Relaxed structures from a DFT study of the (11-25)[1-100] symmetric tilt grain boundary in hcp Ti

They can include metastable forms and reference structures, such as a clean host or a free molecule. Learned potentials proposed many of the starting structures, and made any amorphous part.

One form of the boundary (Ti64), relaxed in r2SCAN:
64
Lattice="5.0848 0 0 2.5424 8.6821 0 0 0 25.2464" pbc="T T T"
Ti 4.569 8.579 0.203
Ti 2.955 4.903 0.676
Ti 4.742 1.213 0.931
Ti 5.408 6.118 1.317
Ti 2.073 2.488 2.108
Ti 2.948 7.461 2.293
Ti 4.58 3.667 2.502
Ti 5.516 8.592 2.753
Ti 2.117 4.984 3.454
Ti 5.194 1.28 3.716
Ti 4.63 6.145 4.097
Ti 3.016 2.672 5.013
Ti 7.154 7.571 5.07
Ti 5.558 3.675 5.205
Ti 2.063 0.077 5.294
Ti 2.64 5.114 6.424
Ti 5.072 1.369 6.549
Ti 5.246 6.458 6.64
Ti 3.007 0.17 7.838
Ti 4.594 3.724 7.844
Ti 2.025 2.764 8.038
Ti 3.001 7.615 7.975
Ti 5.542 6.208 9.148
Ti 4.945 1.346 9.401
Ti 3.002 5.078 9.616
Ti 4.619 8.639 10.293
Ti 5.528 3.794 10.571
Ti 7.235 7.531 10.794
Ti 2.948 2.537 10.989
Ti 4.731 6.234 11.872
Ti 0.434 1.3 12.176
Ti 2.118 4.974 12.39
Ti 3.058 0.103 12.826
Ti 4.673 3.779 13.299
Ti 2.885 7.47 13.554
Ti 2.219 2.564 13.94
Ti 5.554 6.194 14.731
Ti 4.679 1.221 14.916
Ti 3.047 5.015 15.125
Ti 2.111 0.09 15.376
Ti 5.51 3.699 16.078
Ti 2.433 7.402 16.339
Ti 2.998 2.537 16.72
Ti 4.611 6.01 17.636
Ti 0.474 1.112 17.693
Ti 2.069 5.007 17.828
Ti 5.564 8.605 17.917
Ti 4.987 3.569 19.047
Ti 2.556 7.313 19.172
Ti 2.382 2.224 19.263
Ti 3.033 4.958 20.467
Ti 4.62 8.513 20.461
Ti 4.626 1.068 20.598
Ti 5.603 5.918 20.662
Ti 2.085 2.474 21.771
Ti 2.682 7.336 22.024
Ti 4.625 3.604 22.239
Ti 3.009 0.043 22.917
Ti 2.099 4.888 23.194
Ti 0.392 1.151 23.417
Ti 4.679 6.146 23.612
Ti 2.896 2.448 24.495
Ti 7.193 7.382 24.8
Ti 5.509 3.708 25.013

The cleaved cell (Ti64, net moment 3.8 μB), relaxed in r2SCAN:
64
Lattice="5.0848 0 0 2.5424 8.6821 0 0 0 38.2464" pbc="T T F"
Ti 1.923 4.926 6.851
Ti 4.396 6.356 7.385
Ti 2.527 2.203 7.712
Ti 6.983 7.621 7.972
Ti 5.097 3.68 8.328
Ti 4.53 8.576 9.145
Ti 2.877 4.988 9.313
Ti 4.477 1.295 9.671
Ti 5.438 6.042 9.847
Ti 1.936 2.529 10.297
Ti 2.655 7.447 10.722
Ti 4.629 3.711 11.241
Ti 2.898 0.074 11.724
Ti 1.985 5.05 12.045
Ti 0.369 1.198 12.33
Ti 4.535 6.246 12.622
Ti 2.791 2.539 13.089
Ti 7.2 7.47 13.595
Ti 5.418 3.808 13.982
Ti 2.02 0.097 14.401
Ti 2.936 5 14.711
Ti 4.545 1.313 15.044
Ti 5.39 6.265 15.422
Ti 2.079 2.54 15.901
Ti 2.869 7.533 16.334
Ti 4.584 3.815 16.716
Ti 2.93 0.073 17.087
Ti 2.015 5.039 17.43
Ti 5.427 1.313 17.806
Ti 4.617 6.274 18.229
Ti 2.871 2.571 18.661
Ti 7.134 7.533 19.067
Ti 5.461 3.811 19.433
Ti 2.023 0.079 19.807
Ti 2.899 5.039 20.171
Ti 4.604 1.323 20.574
Ti 5.417 6.29 21.003
Ti 2.049 2.573 21.412
Ti 2.906 7.531 21.787
Ti 4.563 3.8 22.157
Ti 2.902 0.089 22.543
Ti 2.066 5.034 22.93
Ti 5.43 1.322 23.339
Ti 4.597 6.303 23.77
Ti 2.898 2.56 24.159
Ti 7.105 7.516 24.511
Ti 5.442 3.808 24.875
Ti 2.066 0.069 25.317
Ti 2.875 5.056 25.68
Ti 4.6 1.333 26.075
Ti 5.444 6.278 26.532
Ti 2.015 2.575 26.891
Ti 2.882 7.533 27.229
Ti 4.565 3.743 27.585
Ti 2.887 0.111 28.146
Ti 2.147 5.055 28.48
Ti 0.393 1.268 28.883
Ti 4.535 6.368 29.247
Ti 2.839 2.585 29.642
Ti 7.123 7.487 29.91
Ti 5.393 3.886 30.166
Ti 2.009 0.013 30.84
Ti 2.902 5.032 31.134
Ti 4.566 1.439 31.395

The cleaved cell (Ti64, net moment 4.8 μB), relaxed in r2SCAN:
64
Lattice="5.0848 0 0 2.5424 8.6821 0 0 0 38.2464" pbc="T T F"
Ti 2.105 2.313 6.988
Ti 2.995 7.406 7.231
Ti 4.639 3.759 7.512
Ti 5.472 8.533 8.197
Ti 2.121 4.96 8.445
Ti 0.363 1.176 8.722
Ti 4.613 6.059 9.131
Ti 3.034 2.507 9.482
Ti 2.237 7.386 9.881
Ti 5.522 3.633 10.201
Ti 2.11 0.033 10.766
Ti 2.943 4.91 11.135
Ti 4.639 1.187 11.479
Ti 5.532 6.189 11.83
Ti 2.135 2.431 12.284
Ti 2.967 7.387 12.669
Ti 4.693 3.707 13.025
Ti 5.503 8.638 13.482
Ti 2.097 4.933 13.861
Ti 0.437 1.224 14.211
Ti 4.668 6.142 14.591
Ti 2.981 2.443 15.008
Ti 7.231 7.424 15.409
Ti 5.501 3.673 15.805
Ti 4.644 8.65 16.207
Ti 2.98 4.938 16.591
Ti 4.661 1.194 16.959
Ti 5.516 6.157 17.345
Ti 2.134 2.453 17.754
Ti 2.957 7.403 18.169
Ti 4.655 3.688 18.555
Ti 5.523 8.654 18.937
Ti 2.112 4.92 19.32
Ti 0.433 1.2 19.706
Ti 4.676 6.173 20.094
Ti 2.954 2.439 20.51
Ti 7.197 7.413 20.917
Ti 5.516 3.699 21.299
Ti 4.655 8.634 21.667
Ti 2.988 4.921 22.053
Ti 4.677 1.221 22.458
Ti 5.484 6.147 22.856
Ti 2.102 2.447 23.255
Ti 2.966 7.434 23.666
Ti 4.656 3.662 24.046
Ti 5.537 8.639 24.397
Ti 2.135 4.939 24.78
Ti 0.396 1.18 25.242
Ti 4.658 6.189 25.594
Ti 2.953 2.463 25.973
Ti 7.184 7.373 26.427
Ti 5.537 3.709 26.777
Ti 4.703 8.667 27.125
Ti 2.978 4.852 27.5
Ti 4.642 1.27 28.064
Ti 5.389 6.19 28.378
Ti 2.048 2.375 28.774
Ti 3.022 7.529 29.118
Ti 4.739 3.715 29.537
Ti 5.512 8.61 29.818
Ti 2.161 5.058 30.059
Ti 0.451 1.132 30.75
Ti 4.628 6.159 31.028
Ti 2.986 2.585 31.258

The cleaved cell (Ti64, net moment 2.7 μB), relaxed in r2SCAN under constraints:
64
Lattice="5.0848 0 0 2.5424 8.6821 0 0 0 38.2464" pbc="T T F"
Ti 5.596 6.287 7.007
Ti 4.682 1.35 7.274
Ti 3.084 4.89 7.526
Ti 2.156 0.083 8.064
Ti 5.54 3.757 8.478
Ti 2.244 7.509 8.65
Ti 3.016 2.559 9.085
Ti 4.646 6.198 9.566
Ti 0.443 1.263 9.939
Ti 2.117 5.028 10.175
Ti 3.049 0.03 10.619
Ti 4.673 3.779 11.148
Ti 2.885 7.47 11.403
Ti 2.219 2.564 11.789
Ti 5.554 6.194 12.58
Ti 4.679 1.221 12.764
Ti 3.047 5.015 12.973
Ti 2.111 0.09 13.225
Ti 5.51 3.699 13.926
Ti 2.433 7.402 14.187
Ti 2.998 2.537 14.568
Ti 0.474 1.112 15.541
Ti 4.611 6.01 15.484
Ti 2.069 5.007 15.677
Ti 5.564 8.605 15.765
Ti 4.987 3.569 16.895
Ti 2.556 7.313 17.02
Ti 2.382 2.224 17.111
Ti 3.033 4.958 18.315
Ti 4.62 8.513 18.31
Ti 4.626 1.068 18.447
Ti 5.603 5.918 18.51
Ti 2.085 2.474 19.619
Ti 2.682 7.336 19.872
Ti 4.625 3.604 20.087
Ti 3.009 0.043 20.765
Ti 2.099 4.888 21.042
Ti 0.392 1.151 21.266
Ti 4.679 6.146 21.461
Ti 2.896 2.448 22.344
Ti 7.193 7.382 22.648
Ti 5.509 3.708 22.861
Ti 4.569 8.579 23.297
Ti 2.99 4.946 23.742
Ti 4.703 1.19 24.061
Ti 5.46 6.112 24.42
Ti 2.081 2.48 24.975
Ti 2.887 7.401 25.384
Ti 4.581 3.689 25.645
Ti 5.488 8.674 25.998
Ti 2.065 4.87 26.476
Ti 0.375 1.232 26.833
Ti 4.727 6.212 27.172
Ti 2.917 2.35 27.68
Ti 7.086 7.539 28.168
Ti 5.348 3.727 28.435
Ti 4.513 8.528 28.814
Ti 2.996 5.121 29.128
Ti 4.786 1.261 29.619
Ti 5.475 6.119 29.903
Ti 2.108 2.71 30.179
Ti 2.949 7.315 30.838
Ti 4.542 3.707 31.084
Ti 2.952 0.149 31.24

The cleaved cell (Ti64, net moment 2.5 μB), relaxed in r2SCAN under constraints:
64
Lattice="5.0848 0 0 2.5424 8.6821 0 0 0 38.2464" pbc="T T F"
Ti 4.7 6.419 7.026
Ti 0.482 1.285 7.235
Ti 2.125 4.944 7.509
Ti 2.955 0.204 8.234
Ti 4.67 3.732 8.448
Ti 2.882 7.519 8.689
Ti 2.086 2.695 9.111
Ti 5.607 6.15 9.517
Ti 4.848 1.32 9.908
Ti 3.047 5.101 10.211
Ti 4.632 8.627 10.748
Ti 5.503 3.804 11.15
Ti 7.21 7.549 11.435
Ti 3.006 2.479 11.762
Ti 4.737 6.257 12.419
Ti 0.476 1.32 12.736
Ti 2.121 4.981 13.011
Ti 3.027 0.086 13.376
Ti 4.673 3.779 13.893
Ti 2.885 7.47 14.148
Ti 2.219 2.564 14.534
Ti 5.554 6.194 15.325
Ti 4.679 1.221 15.51
Ti 3.047 5.015 15.718
Ti 2.111 0.09 15.97
Ti 5.51 3.699 16.671
Ti 2.433 7.402 16.933
Ti 2.998 2.537 17.313
Ti 4.611 6.01 18.229
Ti 0.474 1.112 18.287
Ti 2.069 5.007 18.422
Ti 5.564 8.605 18.51
Ti 4.987 3.569 19.64
Ti 2.556 7.313 19.765
Ti 2.382 2.224 19.856
Ti 3.033 4.958 21.06
Ti 4.62 8.513 21.055
Ti 4.626 1.068 21.192
Ti 5.603 5.918 21.255
Ti 2.085 2.474 22.364
Ti 2.682 7.336 22.617
Ti 4.625 3.604 22.832
Ti 3.009 0.043 23.51
Ti 2.099 4.888 23.787
Ti 0.392 1.151 24.011
Ti 4.679 6.146 24.206
Ti 2.896 2.448 25.089
Ti 7.193 7.382 25.393
Ti 5.509 3.708 25.607
Ti 4.569 8.579 26.042
Ti 2.982 4.893 26.436
Ti 4.667 1.18 26.802
Ti 5.355 6.137 27.141
Ti 2.056 2.371 27.755
Ti 2.966 7.48 28.194
Ti 4.603 3.651 28.415
Ti 5.567 8.524 28.817
Ti 1.998 5.003 29.056
Ti 5.318 1.226 29.611
Ti 4.61 6.084 29.86
Ti 2.945 2.596 30.345
Ti 7.089 7.21 30.815
Ti 5.579 3.711 31.07
Ti 4.498 8.639 31.221
